Relaxed surfaces of ScTaO4 (P2/c)

Miller indices refer to the conventional cell with roughly a = 4.8 Å, b = 5.7 Å, c = 5.1 Å, beta = 91.6°. A slab's termination, or an adsorbate's site, needn't be the most stable one. Unless it was free, the lattice is the bulk crystal's, which may come from another functional.

A (010) slab (16 O, 4 Sc and 4 Ta atoms), relaxed in r2SCAN+rVV10:
24
Lattice="4.7977 0 0 -0.1288 5.098 0 0 0 24.9443" pbc="T T F"
O 1.169 2.829 7.446
O 3.435 4.818 7.446
Sc -0.032 1.274 8.035
Ta 2.302 3.823 8.538
O 1.31 0.275 9.07
O 3.423 2.274 9.07
O 1.267 2.84 10.224
O 3.337 4.807 10.224
Ta 2.367 1.274 10.687
Sc -0.097 3.823 11.43
O 1.125 0.468 11.846
O 3.608 2.081 11.846
O 1.061 3.017 13.098
O 3.544 4.63 13.098
Sc -0.032 1.274 13.514
Ta 2.302 3.823 14.257
O 1.332 0.291 14.72
O 3.402 2.258 14.72
O 1.246 2.824 15.874
O 3.359 4.823 15.874
Ta 2.367 1.274 16.406
Sc -0.097 3.823 16.909
O 1.234 0.28 17.498
O 3.5 2.269 17.498

A (11-1) slab (32 O, 8 Sc and 8 Ta atoms), relaxed in r2SCAN+rVV10:
48
Lattice="6.9129 0 0 -3.2404 6.6825 0 0 0 26.2371" pbc="T T F"
O 4.781 3.386 7.547
O 0.54 3.285 7.683
O 2.882 1.25 7.804
O 5.817 0.796 8.363
Sc 0.956 1.385 8.385
O -2.104 5.877 8.441
Ta -0.684 4.426 8.519
Ta 4.3 1.971 8.686
Sc 2.848 5.429 8.911
O 0.76 5.484 9.299
O 2.974 3.451 9.565
O -1.151 3.297 9.913
O 1.141 1.492 10.425
O 3.905 1.351 10.602
O 2.991 6.054 10.847
Sc 0.929 6.142 11.337
Ta 2.576 2.779 11.357
O -1.095 5.634 11.52
O 1.148 3.993 11.686
Ta 0.751 0.172 11.85
Sc -0.858 3.494 11.921
O 3.988 3.579 12.326
O -0.689 1.565 12.602
O 2.088 1.451 12.783
O 1.152 6.294 13.454
O -2.983 6.18 13.635
O -0.748 4.166 13.911
Sc 4.099 4.251 14.316
Ta 5.729 0.891 14.387
O 2.093 3.752 14.551
O 4.335 2.111 14.717
Sc 2.311 1.603 14.9
Ta 0.664 4.966 14.88
O 0.25 1.691 15.39
O -0.665 6.394 15.636
O 2.099 6.253 15.812
O 4.391 4.449 16.324
O 0.266 4.294 16.672
O 2.48 2.262 16.938
Sc 0.392 2.316 17.326
Ta -1.059 5.774 17.551
Ta 3.924 3.319 17.718
O 5.344 1.868 17.796
O 0.664 0.266 17.874
Sc 2.284 6.36 17.852
O 0.358 6.495 18.433
O 2.7 4.46 18.554
O -1.54 4.36 18.69

A (110) slab (24 O, 6 Sc and 6 Ta atoms), relaxed in r2SCAN+rVV10:
36
Lattice="5.0996 0 0 0.1212 7.4257 0 0 0 25.0582" pbc="T T F"
O 1.137 1.536 7.039
O 1.717 5.521 7.112
Sc 1.483 3.517 7.664
Ta 1.242 7.228 7.793
O 4.616 6.848 8.221
O 3.237 2.966 8.295
O 1.987 0.091 9.433
O 0.512 3.837 9.434
Ta 3.904 2.962 10.026
Sc 3.903 6.699 10.086
O 4.635 1.236 10.284
O 3.008 4.849 10.301
O 2.268 2.547 11.072
O 0.552 6.161 11.134
Ta 1.364 4.472 11.323
Sc 1.241 0.772 11.367
O 4.835 3.502 11.863
O 3.088 7.214 12.016
O 2.133 4.539 13.043
O 0.264 0.826 13.196
Sc 3.858 3.556 13.692
Ta 3.857 7.282 13.735
O 4.669 5.593 13.924
O 2.832 1.781 13.986
O 0.465 3.092 14.774
O 2.212 6.904 14.757
Ta 1.196 1.366 15.032
Sc 1.318 5.054 14.972
O 4.587 0.491 15.624
O 3.113 4.237 15.626
O 1.862 1.362 16.764
O 0.604 4.906 16.837
Ta 3.979 4.526 17.265
Sc 3.617 0.811 17.394
O 3.503 6.233 17.947
O 3.963 2.792 18.019

A (010) slab (24 O, 6 Sc and 6 Ta atoms), relaxed in r2SCAN+rVV10 with the first 16 atoms held:
36
Lattice="4.7977 0 0 -0.1288 5.098 0 0 0 30.6133" pbc="T T F"
O 1.12 0.477 11.825
O 3.613 2.072 11.825
O 1.056 3.026 13.119
O 3.549 4.621 13.119
Sc -0.032 1.274 13.479
Ta 2.302 3.823 14.297
O 1.342 0.327 14.707
O 3.392 2.222 14.707
O 1.277 2.876 15.906
O 3.327 4.771 15.906
Ta 2.367 1.274 16.316
Sc -0.097 3.823 17.134
O 1.12 0.477 17.494
O 3.613 2.072 17.494
O 1.056 3.026 18.788
O 3.549 4.621 18.788
O 1.167 2.833 7.436
O 3.437 4.814 7.436
Sc -0.032 1.274 8.018
Ta 2.302 3.823 8.53
O 1.314 0.28 9.053
O 3.42 2.269 9.053
O 1.268 2.847 10.219
O 3.337 4.8 10.219
Ta 2.367 1.274 10.666
Sc -0.097 3.823 11.441
Sc -0.032 1.274 19.173
Ta 2.302 3.823 19.947
O 1.332 0.298 20.394
O 3.401 2.251 20.394
O 1.249 2.829 21.56
O 3.355 4.818 21.56
Ta 2.367 1.274 22.083
Sc -0.097 3.823 22.596
O 1.232 0.284 23.177
O 3.501 2.265 23.177
